Relaxed surfaces of TiMo6S14Br12 (R-3m)

Miller indices refer to the conventional cell with roughly a = 12.5 Å, c = 19.5 Å. A slab's termination, or an adsorbate's site, needn't be the most stable one. Unless it was free, the lattice is the bulk crystal's, which may come from another functional.

A (11-20) slab (24 Br, 12 Mo, 28 S and 2 Ti atoms), relaxed in r2SCAN+D4:
66
Lattice="9.6993 0 0 3.4167 14.4781 0 0 0 26.4863" pbc="T T F"
Br 6.068 3.907 6.908
Br 7.048 10.571 6.908
S 3.057 5.591 7.716
S 10.059 8.887 7.716
Br 1.763 0.241 8.222
Br 11.353 14.237 8.222
S 2.176 3.954 8.536
S 10.94 10.524 8.536
Mo 4.551 3.914 8.83
Mo 8.565 10.564 8.83
Ti 0 0 9.903
Br 9.285 2.503 10.063
S 6.176 2.553 10.138
S 5.246 5.717 10.104
S 7.87 8.761 10.104
S 6.939 11.925 10.138
Br 3.831 11.975 10.063
S 4.223 1.975 10.189
Mo 2.887 5.544 10.204
Mo 10.229 8.934 10.204
S 8.892 12.503 10.189
Br 10.01 6.292 10.264
Br 3.106 8.186 10.264
Mo 4.617 3.936 11.52
Mo 8.499 10.543 11.52
Br 1.764 0.477 11.736
Br 11.352 14.001 11.736
S 2.241 3.876 11.798
S 10.875 10.602 11.798
S 3.062 5.508 12.687
S 10.054 8.97 12.687
Br 6.674 4.951 12.877
Br 6.442 9.527 12.877
Br 4.734 2.288 13.609
Br 8.382 12.19 13.609
S 8.346 1.731 13.8
S 4.77 12.747 13.8
S 9.167 3.363 14.688
S 3.949 11.115 14.688
Br 9.644 6.762 14.75
Br 3.472 7.716 14.75
Mo 6.79 3.304 14.966
Mo 6.326 11.175 14.966
Br 1.398 0.947 16.222
Br 11.718 13.531 16.222
Mo 8.52 1.695 16.282
S 5.231 4.686 16.348
S 7.184 5.264 16.297
S 5.932 9.214 16.297
S 7.885 9.792 16.348
Mo 4.596 12.783 16.282
S 6.161 1.522 16.383
Br 2.123 4.736 16.424
Br 10.993 9.742 16.424
S 6.955 12.957 16.383
Ti 1.708 7.239 16.583
Mo 6.856 3.325 17.657
Mo 6.26 11.153 17.657
S 9.231 3.285 17.95
S 3.885 11.193 17.95
Br 9.645 6.998 18.264
Br 3.471 7.48 18.264
S 8.351 1.648 18.77
S 4.765 12.83 18.77
Br 5.34 3.332 19.578
Br 7.776 11.146 19.578

A (0001) slab (24 Br, 12 Mo, 28 S and 2 Ti atoms), relaxed in r2SCAN+D4:
66
Lattice="12.4504 0 0 -6.2252 10.7823 0 0 0 25.4802" pbc="T T F"
S 0 1.823 7.398
S -4.647 9.871 7.398
S 4.647 9.871 7.398
Br 3.44 1.986 7.911
Br 9.01 1.986 7.911
Br -1.738 6.185 7.91
Br 1.738 6.185 7.91
Br 6.225 6.81 7.911
Br 0 9.196 7.91
S 6.225 3.594 8.258
Mo 1.355 0.782 9.068
Mo 11.095 0.782 9.068
S 0 2.909 9.111
Mo 6.225 9.218 9.068
S -3.706 9.328 9.111
S 3.706 9.328 9.111
Ti 0 7.188 9.351
S 6.225 0.709 9.926
S 3.726 5.037 9.926
S 8.724 5.037 9.926
Mo 4.871 2.813 10.008
Mo 7.579 2.813 10.008
Mo 6.225 5.157 10.008
S 0 0 10.814
Br 0 5.196 10.998
Br -1.725 8.184 10.998
Br 1.725 8.184 10.998
Br 2.774 1.602 11.165
Br 9.676 1.602 11.165
Br 6.225 7.579 11.165
S 6.225 1.743 11.671
S 4.622 4.52 11.671
S 7.828 4.52 11.671
S -1.603 6.263 13.81
S 1.603 6.263 13.81
S 0 9.039 13.81
Br 0 3.203 14.315
Br -3.451 9.181 14.315
Br 3.451 9.181 14.315
Br 4.5 2.598 14.483
Br 7.951 2.598 14.483
Br 6.225 5.587 14.483
S 0 0 14.666
Mo 0 5.625 15.472
Mo -1.354 7.97 15.472
Mo 1.354 7.97 15.472
S -2.499 5.745 15.554
S 2.499 5.745 15.554
S 0 10.074 15.554
Ti 6.225 3.594 16.129
S 2.519 1.455 16.369
S 9.931 1.455 16.369
Mo 0 1.565 16.413
S 6.225 7.873 16.369
Mo -4.87 10 16.413
Mo 4.87 10 16.413
S 0 7.188 17.222
Br 6.225 1.587 17.57
Br 0 3.972 17.569
Br 4.487 4.598 17.57
Br 7.964 4.598 17.57
Br -2.785 8.796 17.569
Br 2.785 8.796 17.569
S 1.579 0.911 18.082
S 10.872 0.911 18.082
S 6.225 8.959 18.082

A (01-12) slab (24 Br, 12 Mo, 28 S and 2 Ti atoms), relaxed in r2SCAN+D4 with the first 24 atoms held:
66
Lattice="9.6993 0 0 0 12.4504 0 0 0 28.6981" pbc="T T F"
S 5.734 4.63 11.684
S 5.734 7.821 11.684
Mo 3.353 4.871 11.776
Mo 3.353 7.579 11.776
S 2.827 0 12.466
Br 5.838 0 12.58
Br 1.334 3.445 12.779
Br 1.334 9.006 12.779
S 0.888 0 13.053
S 4.955 3.727 13.322
S 4.955 8.724 13.322
Mo 5.092 6.225 13.351
S 2.758 6.225 13.598
Br 7.662 6.225 14.109
Br 8.055 1.728 14.589
Br 8.055 10.723 14.589
Ti 6.283 0 15.061
Br 4.51 1.728 15.532
Br 4.51 10.723 15.532
Br 4.903 6.225 16.012
S 0.108 6.225 16.523
S 7.61 3.727 16.799
Mo 7.473 6.225 16.77
S 7.61 8.724 16.799
Br 9.538 4.569 7.141
Br 9.538 7.881 7.141
Br 7.939 0 7.484
Br 6.246 4.501 8.039
Br 6.246 7.95 8.039
Ti 7.987 6.225 8.077
S 1.709 0 9.239
Mo 9.121 0 9.61
S 9.313 2.499 9.563
S 9.313 9.952 9.563
S 3.704 6.225 9.824
Br 3.236 2.773 10.105
Br 3.236 9.677 10.105
S 1.768 6.225 10.404
Br 8.418 6.225 10.432
Mo 1.213 1.357 11.111
Mo 1.213 11.093 11.111
S 8.533 1.643 11.232
S 8.533 10.807 11.232
S 1.987 0 17.071
Br 1.507 3.428 17.339
Br 1.507 9.022 17.339
S 0.034 0 17.628
Br 6.711 0 17.572
Mo 9.214 4.877 18.346
Mo 9.214 7.574 18.346
S 6.826 4.639 18.43
S 6.826 7.811 18.43
Mo 1.604 1.357 19.009
S 3.995 1.674 18.974
S 3.995 10.776 18.974
Mo 1.604 11.093 19.009
Br 3.82 6.225 19.238
S 1.179 6.225 19.719
Br 9.274 2.755 19.999
Br 9.274 9.696 19.999
S 8.826 6.225 20.271
Mo 3.347 0 20.56
S 3.134 2.49 20.615
S 3.134 9.961 20.615
S 1.052 0 20.864
Br 4.377 0 22.787

A (11-26) slab (48 Br, 24 Mo, 56 S and 4 Ti atoms), relaxed in r2SCAN+D4:
132
Lattice="15.7825 0 0 5.9608 19.1981 0 0 0 28.8237" pbc="T T F"
S 6.868 2.297 7.795
Br 3.418 8.494 8.225
S 6.982 5.521 8.332
Br 14.643 13.347 8.58
Br 9.607 0.363 8.82
Br 19.335 12.153 8.753
S 9.518 3.816 8.898
S 16.824 16.503 9.103
S 5.862 1.206 9.169
Mo 5.813 3.73 9.389
Br 6.251 10.187 9.472
S 13.608 16.625 9.491
Br 3.402 3.704 9.772
Mo 8.025 2.24 9.906
S 5.889 6.187 9.918
Ti 3.808 10.035 10.029
Br 19.955 16.315 9.994
Br 9.562 7.063 10.208
Mo 15.413 15.017 10.187
Mo 8.016 4.905 10.401
S 7.23 14.696 10.377
Br 13.329 1.657 10.602
Br 17.176 10.059 10.652
S 17.464 13.671 10.653
Mo 15.518 17.675 10.696
S 10.017 3.428 10.848
S 7.197 17.752 11.085
Mo 17.63 16.085 11.284
S 6.659 3.325 11.496
Br 13.513 5.007 11.476
Br 9.66 12.534 11.537
S 6.034 13.445 11.465
S 13.776 16.198 11.472
Br 4.249 8.042 11.656
S 17.624 18.558 11.666
Br 8.128 0.45 11.842
S 10.953 9.585 11.807
S 9.729 15.983 11.856
Mo 5.934 15.92 11.963
S 7.648 9.498 12.106
Br 16.171 2.836 12.234
Br 4.156 11.41 12.337
S 16.353 14.296 12.25
Mo 8.085 14.407 12.585
S 5.995 18.36 12.6
Ti 13.754 2.91 12.698
Mo 9.524 7.97 12.735
Br 14.013 9.42 12.82
Br 7.989 5.796 12.884
S 16.462 17.421 12.885
Br 3.659 0.054 13.118
S 17.01 7.733 13.234
Br 19.397 15.614 13.224
Mo 8.067 17.056 13.198
S 11.597 6.678 13.276
Br 11.195 2.816 13.368
Mo 9.511 10.594 13.365
S 9.985 15.544 13.819
Br 13.355 13.948 13.887
Mo 11.651 9.072 13.993
S 16.96 10.83 13.992
Br 13.833 0.747 14.148
S 7.844 9.028 14.071
S 6.663 15.436 14.137
S 15.819 6.523 14.339
Br 3.642 5.536 14.407
Br 7.941 12.501 14.417
S 11.546 11.515 14.485
S 4.92 2.602 14.687
Br 13.532 17.291 14.675
S 10.405 7.207 14.832
S 3.739 9.009 14.752
Mo 15.715 8.966 14.831
Br 14.011 4.089 14.937
S 1.598 2.493 15.005
Mo 17.854 7.443 15.459
S 15.769 11.36 15.548
Br 16.171 15.222 15.456
Mo 3.516 0.981 15.626
Br 7.969 2.423 15.6
S 10.355 10.305 15.59
Br 7.923 17.983 15.706
S 10.904 0.617 15.939
Br 19.376 12.242 15.94
Br 13.352 8.617 16.004
Mo 17.841 10.067 16.089
Ti 13.612 15.127 16.125
Mo 3.498 3.63 16.239
S 11.548 18.876 16.224
Br 7.427 6.627 16.487
S 11.012 3.742 16.573
Br 11.194 15.201 16.59
S 3.935 8.539 16.718
Mo 5.648 2.117 16.86
S 1.854 2.054 16.968
S 16.412 8.452 17.017
Br 19.238 17.587 16.981
Br 7.334 9.995 17.168
S 15.702 18.678 17.158
Br 1.923 5.503 17.286
Br 13.853 13.03 17.348
S 4.924 14.713 17.328
S 13.589 1.839 17.352
S 5.549 4.593 17.359
Mo 9.736 1.952 17.54
S 4.386 0.286 17.739
S 17.348 14.609 17.976
Mo 11.847 0.362 18.128
S 9.902 4.366 18.17
Br 10.19 7.978 18.172
Br 14.036 16.38 18.221
S 4.353 3.342 18.447
Mo 19.349 13.132 18.422
Mo 11.953 3.02 18.637
Br 17.803 10.974 18.616
Br 7.411 1.723 18.829
Ti 7.775 8.002 18.795
S 5.694 11.85 18.905
Mo 19.341 15.797 18.918
Br 8.181 14.334 19.052
S 13.758 1.412 19.333
Br 5.332 7.85 19.351
Mo 5.77 14.308 19.435
S 10.542 1.534 19.721
S 5.721 16.831 19.654
S 17.848 14.222 19.926
Br 17.759 17.674 20.004
Br 8.031 5.884 20.071
Br 12.722 4.69 20.244
S 4.601 12.516 20.492
Br 8.165 9.543 20.599
S 20.498 15.74 21.029

A (11-23) slab (36 Br, 18 Mo, 42 S and 3 Ti atoms), relaxed in r2SCAN+D4:
99
Lattice="9.6993 0 0 -1.7084 20.0295 0 0 0 29.9738" pbc="T T F"
Br 8.075 2.465 7.927
S 3.296 9.219 7.991
Br 5.173 15.805 8.28
S 1.447 9.406 8.787
Br 1.627 12.98 8.905
S -0.286 5.564 9.031
S 5.548 11.305 8.989
Br 7.867 18.101 9.316
Mo 3.197 11.177 9.352
Br 3.244 6.07 9.516
S 1.763 3.127 9.656
Mo 9.17 3.243 9.965
S 5.64 8.441 10.149
S 4.87 12.833 10.223
Mo 3.261 8.639 10.327
Ti 6.107 16.729 10.308
Br 4.449 18.604 10.261
Br 7.778 14.848 10.445
S 9.33 0.891 10.807
Mo 1.242 5.051 10.933
S 8.554 5.374 10.862
Mo 5.041 10.505 11.186
Br 3.237 0.837 11.412
S 2.711 10.599 11.533
Br 4.337 15.171 11.686
Br 7.617 10.778 11.794
Mo 1.228 2.504 11.871
Br 1.382 7.584 11.874
S 4.999 8.124 12.05
S 8.543 2.288 12.055
S 1.943 17.541 12.373
S 2.835 4.247 12.664
Br 5.854 4.369 12.654
Br 6.613 17.517 12.745
S 0.011 17.773 12.948
S 0.895 4.45 13.225
S 7.653 14.044 13.414
S 4.042 19.646 13.527
Br 4.894 11.484 13.639
Mo 1.654 19.497 13.719
Br 1.532 14.452 13.85
Br 8.082 6.654 13.982
S 0.097 11.592 14.064
Br 1.342 1.165 14.165
Mo 7.467 11.724 14.308
S 4.993 1.06 14.737
S 4.007 16.667 14.707
Mo 1.632 16.98 14.686
Br 4.538 7.048 14.779
Ti 6.283 5.233 14.987
Br 8.027 3.417 15.195
S 7.572 9.406 15.236
Mo -0.474 13.515 15.288
S 6.85 13.828 15.267
Mo 3.389 18.771 15.665
Br 1.523 9.3 15.809
S 1.06 18.903 15.91
Br 4.483 3.811 15.992
Br -0.374 16.043 16.124
Mo -0.496 10.998 16.255
Br 5.963 19.011 16.334
S 6.815 10.849 16.447
S 3.203 16.451 16.559
S 1.971 6.016 16.749
S 1.146 12.722 17.026
Br 4.244 12.978 17.229
Br 6.711 6.096 17.32
S 0.031 6.218 17.309
S -0.786 12.954 17.6
S 7.566 2.341 17.924
S 4.023 8.177 17.918
Br 1.484 2.881 18.1
Mo 1.638 7.961 18.103
Br 3.24 19.717 18.18
Br 6.519 15.324 18.288
S -1.554 19.896 18.441
Br -0.372 9.628 18.561
Mo 5.816 19.99 18.788
Mo 1.624 5.414 19.041
S 4.011 5.092 19.112
S 3.235 9.574 19.167
Br 3.079 15.646 19.529
Mo 9.304 1.827 19.647
Br 6.408 11.891 19.713
Ti 4.75 13.766 19.666
S 6.925 2.025 19.824
S 5.986 17.662 19.751
Mo 3.395 7.223 20.009
S 1.103 7.339 20.318
Br 9.321 4.396 20.458
Mo 7.659 19.318 20.622
Br 2.99 12.394 20.658
S 3.152 4.901 20.942
S 5.308 19.19 20.985
Br -0.47 17.515 21.069
S 1.419 1.059 21.187
Br 5.684 14.69 21.694
S 9.269 1.247 21.983
Br 4.49 8 22.047

A (22-43) slab (48 Br, 24 Mo, 56 S and 4 Ti atoms), relaxed in r2SCAN+D4 with the first 68 atoms held:
132
Lattice="14.8758 0 0 -5.2102 20.9258 0 0 0 29.5491" pbc="T T F"
Mo 0.837 10.514 11.947
Mo 11.056 3.559 11.986
Br 8.423 3.752 12.367
Mo -0.459 19.211 12.35
Br 4.54 3.806 12.476
S -0.932 8.981 12.45
S 6.187 17.842 12.645
Br 1.362 1.987 12.706
Br -1.898 14.738 12.667
Br 10.532 9.002 12.785
S -2.369 17.929 12.817
S 12.826 2.244 12.922
S 1.513 17.947 12.851
S 11.053 1.265 12.988
Br 5.54 14.145 12.967
S 0.84 8.348 13.199
Mo -0.296 12.649 13.169
Ti 2.228 4.259 13.37
S 3.615 0.169 13.542
Mo -0.459 16.794 13.572
S 6.506 6.273 13.819
S 8.278 7.252 13.753
Br 8.581 15.298 13.774
S -2.268 11.496 13.89
S 1.614 11.513 13.924
Br 3.094 6.53 14.034
Br 3.589 20.441 13.956
S 7.934 11.6 14.096
Br 1.143 14.705 14.074
Br -0.084 4.711 14.265
S 0.178 20.462 14.291
Br 10.909 4.766 14.373
Mo -0.296 10.232 14.391
Mo 8.275 4.958 14.755
Mo -1.592 18.929 14.794
Mo 6.979 13.655 15.158
Br -4.225 19.122 15.176
S 6.506 3.425 15.258
Br 6.767 19.176 15.284
Br 5.54 9.182 15.475
S -1.251 12.287 15.453
Br 3.589 17.357 15.515
Br 3.094 3.446 15.593
S 5.069 12.374 15.625
S 8.951 12.391 15.66
S 0.178 17.614 15.73
Br -1.898 8.589 15.775
S -1.595 16.635 15.796
S 8.278 2.792 16.007
Mo 7.142 7.094 15.977
Ti 4.455 19.629 16.179
Mo 6.979 11.238 16.38
S 5.843 15.539 16.35
S 13.944 0.717 16.627
S 0.84 1.696 16.561
Br 1.143 9.742 16.583
S 5.17 5.94 16.698
S 9.052 5.958 16.732
Br 10.532 0.974 16.843
Br 11.027 14.885 16.764
S 0.496 6.045 16.904
Br 8.581 9.149 16.882
S 7.616 14.906 17.099
Br 2.144 20.081 17.073
Mo 7.142 4.676 17.199
Br -1.74 20.136 17.182
Mo 5.846 13.373 17.602
Mo -4.373 20.328 17.563
Br 11.958 4.955 7.434
Br 10.368 15.32 8.044
S 6.74 17.452 8.169
S 8.534 18.378 8.277
Br 9.154 11.062 8.383
S 13.091 1.759 8.478
Mo 8.345 16.024 9.21
Mo 12.245 3.845 9.588
S 6.517 14.56 9.637
Br 11.996 9.43 9.665
Br 8.83 7.713 9.766
Br 5.586 20.259 9.885
S 14.195 2.52 10.004
S 10.32 2.604 9.956
Br -0.947 20.218 10.17
Ti 9.662 9.912 10.447
S 8.273 13.829 10.43
Mo 7.229 18.194 10.406
S 11.073 5.729 10.737
Mo 12.196 1.413 10.777
Br 2.901 9.894 10.794
S -0.86 11.879 10.951
S 0.933 12.838 11.017
S 5.228 17.043 11.045
Br 1.503 5.181 11.189
S 9.123 16.991 11.158
S 0.47 17.143 11.289
Br 7.364 10.381 11.358
Br 10.499 12.253 11.445
Br 8.601 20.246 11.37
S 12.84 5.1 11.526
Mo 7.162 15.76 11.607
Mo -0.479 8.127 17.942
S 8.719 18.787 18.023
Br 11.06 11.634 18.104
Br 12.958 3.641 18.179
Br -0.681 13.506 18.191
S 6.213 6.745 18.26
S 12.436 6.896 18.392
Br 5.181 18.706 18.36
S 1.455 6.844 18.504
S 5.75 11.049 18.532
S 7.544 12.008 18.599
Mo -0.303 1.548 18.772
Br 3.782 13.993 18.755
S -4.39 18.158 18.812
Mo -0.546 5.693 19.143
S -1.589 10.059 19.119
Ti -2.979 13.975 19.103
Br 7.63 3.67 19.379
S 12.574 0.442 19.546
S 1.573 0.357 19.593
Br 1.097 3.628 19.664
Br -2.146 16.174 19.784
S 0.166 9.327 19.912
Br 9.563 14.457 19.884
Mo 9.314 20.042 19.961
Mo -1.661 7.863 20.339
S 13.678 1.202 21.071
Br -2.47 12.825 21.167
S 13.025 5.509 21.272
S -0.057 6.435 21.38
Br 11.191 8.567 21.505
Br 9.602 18.932 22.116

A (10-14) slab (36 Br, 18 Mo, 42 S and 3 Ti atoms), relaxed in r2SCAN+D4 with the first 58 atoms held:
99
Lattice="12.4504 0 0 0 15.7825 0 0 0 30.7017" pbc="T T F"
S 6.225 5.316 11.816
Br 4.498 14.295 11.799
Br 7.953 14.295 11.799
Br 0 13.697 11.969
Mo 1.354 2.418 12.233
Mo 11.096 2.418 12.233
Br 3.445 3.997 12.795
Br 9.006 3.997 12.795
S 1.596 10.706 12.772
S 10.855 10.706 12.772
Br 6.225 11.569 13.033
S 2.499 0.363 13.087
S 9.952 0.363 13.087
Mo 0 0.281 13.201
S 0 4.071 13.314
Ti 6.225 14.021 13.613
S 0 8.189 13.912
Mo 0 11.979 14.025
S 2.499 11.897 14.139
S 9.952 11.897 14.139
Br 6.225 0.691 14.192
Br 3.445 8.263 14.431
Br 9.006 8.263 14.431
S 1.596 1.554 14.454
S 10.855 1.554 14.454
Mo 1.354 9.842 14.993
Mo 11.096 9.842 14.993
Br 0 14.345 15.257
S 6.225 6.944 15.41
Br 4.498 13.748 15.427
Br 7.953 13.748 15.427
S 6.225 10.265 15.75
S 0 7.955 15.924
Br 1.728 4.473 16.248
Br 10.723 4.473 16.248
S 0 11.277 16.264
Br 6.225 3.876 16.418
Mo 4.871 8.379 16.682
Mo 7.579 8.379 16.682
S 4.63 0.884 17.221
S 7.821 0.884 17.221
Br 2.781 9.958 17.244
Br 9.67 9.958 17.244
Br 0 1.747 17.482
S 3.727 6.323 17.536
S 8.724 6.323 17.536
Mo 6.225 6.242 17.65
S 6.225 10.032 17.763
Ti 0 4.2 18.062
S 6.225 14.149 18.361
Mo 6.225 2.157 18.474
S 3.727 2.076 18.588
S 8.724 2.076 18.588
Br 0 6.652 18.641
S 4.63 7.515 18.903
S 7.821 7.515 18.903
Br 2.781 14.223 18.879
Br 9.67 14.223 18.879
Br 1.851 8.436 7.756
Br 10.599 8.436 7.756
S 4.634 4.721 8.332
S 7.817 4.721 8.332
Br 0 5.585 8.568
Ti 0 8.016 9.235
S 6.225 2.208 9.473
Mo 6.225 5.967 9.586
S 3.695 5.906 9.705
S 8.756 5.906 9.705
Br 6.225 8.397 9.738
Br 2.781 2.289 9.99
Br 9.67 2.289 9.99
Br 0 10.421 9.957
Mo 4.867 3.854 10.553
Mo 7.584 3.854 10.553
S 0 0.984 10.964
Br 1.723 7.545 11.222
Br 10.727 7.545 11.222
S 0 4.308 11.295
S 6.225 1.952 11.478
Mo 4.87 0.032 19.44
Mo 7.58 0.032 19.44
Br 6.225 4.516 19.701
S 0 12.895 19.712
Br 1.726 3.896 19.895
Br 10.725 3.896 19.895
S 0 0.474 20.206
S 6.225 13.945 20.393
S 6.225 1.464 20.717
Mo 1.351 14.303 21.045
Mo 11.099 14.303 21.045
Br 3.409 0.105 21.687
Br 9.041 0.105 21.687
S 2.494 12.18 21.713
S 9.956 12.18 21.713
Br 0 9.671 21.793
Mo 0 12.118 21.889
S 0 0.104 22.219
S 1.643 13.256 23.201
S 10.807 13.256 23.201

A (10-14) slab (36 Br, 18 Mo, 42 S and 3 Ti atoms), relaxed in r2SCAN+D4 with the first 58 atoms held:
99
Lattice="12.4504 0 0 0 15.7825 0 0 0 30.7017" pbc="T T F"
S 6.225 5.316 11.816
Br 4.498 14.295 11.799
Br 7.953 14.295 11.799
Br 0 13.697 11.969
Mo 1.354 2.418 12.233
Mo 11.096 2.418 12.233
Br 3.445 3.997 12.795
Br 9.006 3.997 12.795
S 1.596 10.706 12.772
S 10.855 10.706 12.772
Br 6.225 11.569 13.033
S 2.499 0.363 13.087
S 9.952 0.363 13.087
Mo 0 0.281 13.201
S 0 4.071 13.314
Ti 6.225 14.021 13.613
S 0 8.189 13.912
Mo 0 11.979 14.025
S 2.499 11.897 14.139
S 9.952 11.897 14.139
Br 6.225 0.691 14.192
Br 3.445 8.263 14.431
Br 9.006 8.263 14.431
S 1.596 1.554 14.454
S 10.855 1.554 14.454
Mo 1.354 9.842 14.993
Mo 11.096 9.842 14.993
Br 0 14.345 15.257
S 6.225 6.944 15.41
Br 4.498 13.748 15.427
Br 7.953 13.748 15.427
S 6.225 10.265 15.75
S 0 7.955 15.924
Br 1.728 4.473 16.248
Br 10.723 4.473 16.248
S 0 11.277 16.264
Br 6.225 3.876 16.418
Mo 4.871 8.379 16.682
Mo 7.579 8.379 16.682
S 4.63 0.884 17.221
S 7.821 0.884 17.221
Br 2.781 9.958 17.244
Br 9.67 9.958 17.244
Br 0 1.747 17.482
S 3.727 6.323 17.536
S 8.724 6.323 17.536
Mo 6.225 6.242 17.65
S 6.225 10.032 17.763
Ti 0 4.2 18.062
S 6.225 14.149 18.361
Mo 6.225 2.157 18.474
S 3.727 2.076 18.588
S 8.724 2.076 18.588
Br 0 6.652 18.641
S 4.63 7.515 18.903
S 7.821 7.515 18.903
Br 2.781 14.223 18.879
Br 9.67 14.223 18.879
Br 1.852 8.441 7.734
Br 10.599 8.441 7.734
S 4.632 4.718 8.333
S 7.818 4.718 8.333
Br 0 5.606 8.564
Ti 0 8.046 9.226
S 6.225 2.206 9.475
Mo 6.225 5.965 9.586
S 3.696 5.904 9.704
S 8.754 5.904 9.704
Br 6.225 8.395 9.739
Br 0 10.452 9.913
Br 2.782 2.288 9.991
Br 9.668 2.288 9.991
Mo 4.867 3.852 10.555
Mo 7.584 3.852 10.555
S 0 0.984 10.964
Br 1.717 7.575 11.202
Br 10.733 7.575 11.202
S 0 4.307 11.295
S 6.225 1.95 11.481
Mo 4.87 0.031 19.441
Mo 7.581 0.031 19.441
Br 6.225 4.517 19.7
S 0 12.885 19.723
Br 1.726 3.901 19.891
Br 10.724 3.901 19.891
S 0 0.471 20.211
S 6.225 13.943 20.392
S 6.225 1.464 20.716
Mo 1.351 14.3 21.05
Mo 11.099 14.3 21.05
Br 3.414 0.103 21.688
Br 9.037 0.103 21.688
S 2.491 12.179 21.72
S 9.959 12.179 21.72
Mo 0 12.121 21.906
Br 0 9.668 21.978
S 0 0.102 22.223
S 1.647 13.26 23.21
S 10.803 13.26 23.21

A (10-17) slab (48 Br, 24 Mo, 56 S and 4 Ti atoms), relaxed in r2SCAN+D4 with the first 64 atoms held:
132
Lattice="12.4504 0 0 -6.2252 25.9879 0 0 0 28.6439" pbc="T T F"
Br -2.781 14.631 11.612
Br 2.781 14.631 11.612
Mo 6.225 22.527 11.736
Mo 6.225 18.362 11.848
Ti 0 20.445 11.792
S -3.727 18.262 11.947
S 3.727 18.262 11.947
Br 3.445 0.27 11.973
Br 9.006 0.27 11.973
S 0 13.164 12.352
Mo 4.871 16.091 12.436
Mo 7.579 16.091 12.436
S 0 0.255 12.496
Br 0 9.969 12.819
Br 4.498 10.586 12.754
Br 7.953 10.586 12.754
Br 0 22.762 12.783
S 6.225 14.073 13.031
S -1.596 6.884 13.098
S 1.596 6.884 13.098
S -4.63 23.567 13.189
S 4.63 23.567 13.189
S 0 16.378 13.255
Br 6.225 7.689 13.503
Br -1.728 19.865 13.533
Br 1.728 19.865 13.533
Br 6.225 20.482 13.468
S 0 4.209 13.79
Mo -1.354 14.36 13.85
Mo 1.354 14.36 13.85
S 6.225 17.287 13.935
Br 3.445 4.193 14.314
Br 9.006 4.193 14.314
S -2.499 12.189 14.339
S 2.499 12.189 14.339
Mo 0 12.089 14.438
Ti 6.225 10.006 14.494
S 2.499 7.824 14.649
S 9.952 7.824 14.649
Mo 0 7.924 14.55
Br -3.445 15.82 14.674
Br 3.445 15.82 14.674
S 6.225 2.726 15.053
Mo -1.354 5.653 15.138
Mo 1.354 5.653 15.138
S 0 15.804 15.198
Br 1.728 0.148 15.455
Br 10.723 0.148 15.455
Br 6.225 12.323 15.485
Br 0 25.518 15.521
S 0 3.634 15.733
S -1.596 22.433 15.8
S 1.596 22.433 15.8
S -1.596 13.129 15.89
S 1.596 13.129 15.89
S 6.225 5.94 15.957
Br 4.498 9.427 16.235
Br 7.953 9.427 16.235
Br 0 10.044 16.169
Br 6.225 23.239 16.205
S 0 19.758 16.492
Mo 4.871 3.922 16.552
Mo 7.579 3.922 16.552
S 0 6.848 16.637
S 4.626 1.725 7.648
S 7.825 1.725 7.648
Br 1.841 5.424 7.718
Br 10.61 5.424 7.718
Br 0 2.464 8.078
S 0 25.074 8.401
Br -3.447 25.065 8.919
Br 3.447 25.065 8.919
Mo 6.225 2.778 9.053
Ti 0 4.791 9.132
S 3.687 2.695 9.188
S 8.764 2.695 9.188
Br 6.225 5.173 9.464
Mo 4.865 0.545 9.719
Mo 7.585 0.545 9.719
S 6.225 23.607 9.654
Br 6.225 20.393 10.124
Br -1.718 20.967 10.085
Br 1.718 20.967 10.085
Br 0 7.023 10.25
S 0 24.512 10.34
S 4.63 17.322 10.402
S 7.821 17.322 10.402
S 0 0.838 10.544
Br 0 18.084 10.85
Br 1.733 3.972 10.999
Br 10.717 3.972 10.999
S 6.225 14.658 11.088
S 6.225 1.835 11.163
Mo -4.873 24.804 11.151
Mo 4.873 24.804 11.151
S -3.724 22.621 11.64
S 3.724 22.621 11.64
Br -3.447 19.931 16.732
Br 3.447 19.931 16.732
S 3.71 1.74 17.062
Mo 6.225 1.651 17.137
S 8.74 1.74 17.062
S 6.225 18.462 17.182
Mo 0 23.481 17.248
S -2.505 23.383 17.35
S 2.505 23.383 17.35
Ti 6.225 25.637 17.261
Br 2.798 5.377 17.377
Br 9.652 5.377 17.377
Mo -1.355 21.219 17.816
Mo 1.355 21.219 17.816
S 6.225 5.354 17.901
Br 6.225 14.858 18.095
Br 0 1.864 18.258
S 0 19.205 18.447
S 4.639 2.692 18.59
S 7.811 2.692 18.59
S 6.225 21.545 18.574
S -3.727 17.208 18.9
S 3.727 17.208 18.9
Mo 4.877 19.435 18.853
Mo 7.574 19.435 18.853
Br 0 25.584 18.866
Mo 6.225 17.099 19.043
Br -4.496 24.936 18.956
Br 4.496 24.936 18.956
S 0 22.395 19.342
Br -2.864 20.809 19.956
Br 2.864 20.809 19.956
S 6.225 20.62 20.426
S 4.586 17.825 20.626
S 7.865 17.825 20.626
